Relaxed surfaces of LiAg2S2TeCs3 (P21/m)

Miller indices refer to the conventional cell with roughly a = 13.6 Å, b = 4.5 Å, c = 9.2 Å, beta = 118.8°. A slab's termination, or an adsorbate's site, needn't be the most stable one. Unless it was free, the lattice is the bulk crystal's, which may come from another functional.

A (001) slab (8 Ag, 12 Cs, 4 Li, 8 S and 4 Te atoms), relaxed in r2SCAN+rVV10:
36
Lattice="4.5396 0 0 0 13.53 0 0 0 30.1861" pbc="T T F"
Cs 3.405 12.619 7.932
Cs 3.405 7.391 7.953
Cs 3.405 3.317 8.189
Te 1.135 10.028 9.096
S 1.135 1.177 9.459
S 1.135 5.422 9.667
Ag 1.135 12.415 10.816
Ag 3.405 1.032 10.934
Li 1.135 3.267 10.926
Ag 1.135 7.745 10.854
Ag 3.405 9.773 10.869
Li 3.405 5.487 10.968
S 3.405 3.33 12.221
S 3.405 7.588 12.393
Te 3.405 12.175 12.543
Cs 1.135 5.454 13.69
Cs 1.135 1.244 13.788
Cs 1.135 9.675 13.842
Cs 3.405 3.453 16.344
Cs 3.405 11.884 16.398
Cs 3.405 7.674 16.497
Te 1.135 0.954 17.643
S 1.135 5.541 17.793
S 1.135 9.798 17.965
Li 1.135 7.642 19.218
Ag 1.135 3.356 19.317
Ag 3.405 5.384 19.332
Li 3.405 9.862 19.26
Ag 1.135 12.097 19.252
Ag 3.405 0.713 19.37
S 3.405 7.707 20.519
S 3.405 11.952 20.727
Te 3.405 3.1 21.09
Cs 1.135 9.811 21.997
Cs 1.135 5.737 22.233
Cs 1.135 0.51 22.254

A (10-2) slab (12 Ag, 18 Cs, 6 Li, 12 S and 6 Te atoms), relaxed in r2SCAN+rVV10 with the first 36 atoms held:
54
Lattice="4.5396 0 0 0 24.078 0 0 0 34.4492" pbc="T T F"
Cs 3.405 10.073 12.727
Li 3.405 2.439 13.098
Te 1.135 7.288 13.061
S 3.405 0.026 13.513
Ag 1.135 4.501 13.817
Cs 3.405 14.095 14.311
Cs 1.135 21.65 14.264
Ag 3.405 6.502 14.572
S 1.135 11.656 14.725
S 3.405 3.921 15.187
Ag 1.135 9.074 15.34
Cs 1.135 1.482 15.601
Cs 3.405 18.005 15.648
Ag 3.405 11.075 16.095
S 1.135 15.55 16.399
Li 1.135 13.138 16.814
Te 3.405 8.289 16.851
Cs 1.135 5.504 17.185
Cs 3.405 22.819 17.264
Li 3.405 15.185 17.635
Te 1.135 20.034 17.599
S 3.405 12.773 18.05
Ag 1.135 17.248 18.354
Cs 3.405 2.763 18.848
Cs 1.135 10.318 18.801
Ag 3.405 19.249 19.11
S 1.135 0.324 19.263
S 3.405 16.668 19.724
Ag 1.135 21.821 19.877
Cs 1.135 14.228 20.139
Cs 3.405 6.674 20.186
Ag 3.405 23.822 20.633
S 1.135 4.219 20.936
Li 1.135 1.806 21.351
Te 3.405 21.035 21.388
Cs 1.135 18.25 21.722
Cs 3.405 21.106 8.379
Cs 3.405 1.499 9.607
S 1.135 23.106 9.908
Cs 3.405 5.332 10.993
Ag 1.135 20.814 11.054
Ag 3.405 22.472 11.59
S 1.135 2.833 11.821
Te 3.405 19.505 11.809
Li 1.135 0.431 12.187
Li 3.405 3.814 22.262
S 3.405 1.412 22.628
Te 1.135 8.818 22.64
Ag 1.135 5.851 22.859
Ag 3.405 7.509 23.395
Cs 1.135 22.992 23.456
S 3.405 5.217 24.541
Cs 1.135 2.746 24.842
Cs 1.135 7.217 26.07

A (10-1) slab (8 Ag, 12 Cs, 4 Li, 8 S and 4 Te atoms), relaxed in r2SCAN+rVV10 with the first 24 atoms held:
36
Lattice="4.5396 0 0 0 12.2061 0 0 0 36.7201" pbc="T T F"
Li 1.135 9.349 13.123
S 1.135 11.743 13.635
Cs 3.405 2.094 13.85
Cs 1.135 5.993 13.92
S 3.405 8.55 14.135
Li 3.405 10.944 14.647
Ag 1.135 0.386 16.08
Te 1.135 3.253 16.415
Cs 1.135 9.125 16.615
Cs 3.405 5.963 17.14
S 3.405 11.544 17.137
Ag 3.405 1.963 17.526
Ag 1.135 4.065 19.194
Cs 1.135 0.064 19.58
S 1.135 6.69 19.583
Cs 3.405 9.108 20.105
Te 3.405 2.774 20.305
Ag 3.405 5.642 20.64
Li 1.135 7.29 22.073
S 1.135 9.683 22.585
Cs 3.405 0.035 22.801
Cs 1.135 3.933 22.87
S 3.405 6.491 23.085
Li 3.405 8.885 23.597
Cs 3.405 7.685 8.273
S 1.135 8.927 10.457
Ag 1.135 6.374 10.645
Te 3.405 4.867 10.864
Cs 3.405 11.466 11.046
Ag 3.405 7.792 11.719
Ag 1.135 10.442 25.001
Cs 1.135 6.768 25.674
Te 1.135 1.161 25.856
Ag 3.405 11.859 26.075
S 3.405 9.306 26.264
Cs 1.135 10.548 28.447

A (101) slab (8 Ag, 12 Cs, 4 Li, 8 S and 4 Te atoms), relaxed in r2SCAN+rVV10 with the first 18 atoms held:
36
Lattice="4.5396 0 0 0 19.6425 0 0 0 29.5418" pbc="T T F"
S 1.135 11.078 11.925
Cs 1.135 1.039 12.399
Li 1.135 13.594 12.403
Ag 3.405 11.61 13.314
S 3.405 14.188 13.548
Cs 3.405 3.962 13.752
Te 1.135 6.776 13.752
Cs 1.135 16.684 14.045
Ag 1.135 9.643 14.156
Ag 3.405 7.257 15.385
Cs 3.405 0.216 15.497
Te 3.405 10.124 15.79
Cs 1.135 12.938 15.79
S 1.135 2.712 15.994
Ag 1.135 5.291 16.227
Li 3.405 3.306 17.139
Cs 3.405 15.861 17.143
S 3.405 5.822 17.617
Cs 3.405 16.616 7.876
Te 1.135 0.091 8.53
Cs 3.405 12.59 9.869
Ag 3.405 19.303 9.97
S 1.135 15.152 10.352
Ag 1.135 17.647 10.482
Cs 3.405 8.511 11.465
Li 3.405 15.728 11.531
S 3.405 18.261 12.286
S 1.135 18.281 17.255
Li 1.135 1.172 18.01
Cs 1.135 8.389 18.077
Ag 3.405 18.895 19.06
S 3.405 1.748 19.189
Ag 1.135 17.239 19.571
Cs 1.135 4.31 19.673
Te 3.405 16.809 21.012
Cs 1.135 0.285 21.666

A (100) slab (4 Ag, 6 Cs, 2 Li, 4 S and 2 Te atoms), relaxed in r2SCAN+rVV10:
18
Lattice="4.5396 0 0 0 9.1841 0 0 0 27.8701" pbc="T T F"
Te 1.135 4.703 8.093
Cs 3.405 1.902 9.275
Ag 3.405 5.212 9.528
Cs 1.135 7.759 10.376
Ag 1.135 4.233 10.937
S 3.405 5.823 11.988
S 1.135 2.154 12.3
Li 3.405 3.336 12.901
Cs 3.405 9.038 13.444
Cs 1.135 5.621 14.426
Li 1.135 2.139 14.969
S 3.405 3.32 15.57
S 1.135 8.835 15.882
Ag 3.405 1.241 16.933
Cs 3.405 6.9 17.494
Ag 1.135 0.262 18.342
Cs 1.135 3.572 18.595
Te 3.405 0.771 19.777

A (001) slab (12 Ag, 18 Cs, 6 Li, 12 S and 6 Te atoms), relaxed in r2SCAN+rVV10 with the first 18 atoms held:
54
Lattice="4.5396 0 0 0 13.53 0 0 0 38.2606" pbc="T T F"
Cs 3.405 3.392 16.264
Cs 3.405 7.712 16.407
Cs 3.405 11.845 16.356
Te 1.135 0.881 17.513
S 1.135 5.553 17.616
S 1.135 9.784 17.887
Ag 1.135 3.328 19.06
Ag 3.405 5.466 19.101
Li 1.135 7.65 19.087
Ag 3.405 0.647 19.2
Li 3.405 9.855 19.174
Ag 1.135 12.038 19.159
S 3.405 7.721 20.374
S 3.405 11.951 20.645
Te 3.405 3.094 20.747
Cs 1.135 5.66 21.904
Cs 1.135 9.792 21.853
Cs 1.135 0.582 21.996
Cs 3.405 12.62 7.846
Cs 3.405 7.384 7.869
Cs 3.405 3.322 8.116
Te 1.135 10.022 9.016
S 1.135 1.174 9.382
S 1.135 5.428 9.595
Ag 1.135 12.405 10.737
Li 1.135 3.271 10.85
Ag 1.135 7.746 10.787
Ag 3.405 9.767 10.791
Ag 3.405 1.028 10.851
Li 3.405 5.495 10.902
S 3.405 3.329 12.143
S 3.405 7.593 12.33
Te 3.405 12.17 12.466
Cs 1.135 5.447 13.629
Cs 1.135 1.243 13.691
Cs 1.135 9.679 13.77
Cs 3.405 7.826 24.49
Cs 3.405 2.732 24.569
Cs 3.405 12.058 24.632
Te 1.135 5.334 25.794
S 1.135 9.912 25.931
S 1.135 0.645 26.118
Li 3.405 0.704 27.411
Ag 1.135 2.947 27.41
Li 1.135 12.01 27.358
Ag 3.405 5.099 27.524
Ag 1.135 7.738 27.469
Ag 3.405 9.758 27.474
S 3.405 12.077 28.665
S 3.405 2.801 28.878
Te 3.405 7.483 29.245
Cs 1.135 0.652 30.145
Cs 1.135 4.885 30.414
Cs 1.135 10.12 30.391
